Relaxed crystal structures

LaTiGe (I4/mmm), relaxed in PBE:
{"group": "I4/mmm", "cell": {"a": 4.161, "c": 16.52}, "sites": [["La", "4e", 0, 0, 0.173], ["Ti", "4c", 0, 0.5, 0], ["Ge", "4e", 0, 0, 0.3891]]}

LaZrSn (I4/mmm), relaxed in PBE:
{"group": "I4/mmm", "cell": {"a": 4.454, "c": 17.523}, "sites": [["La", "4e", 0, 0, 0.1772], ["Zr", "4c", 0, 0.5, 0], ["Sn", "4e", 0, 0, 0.378]]}
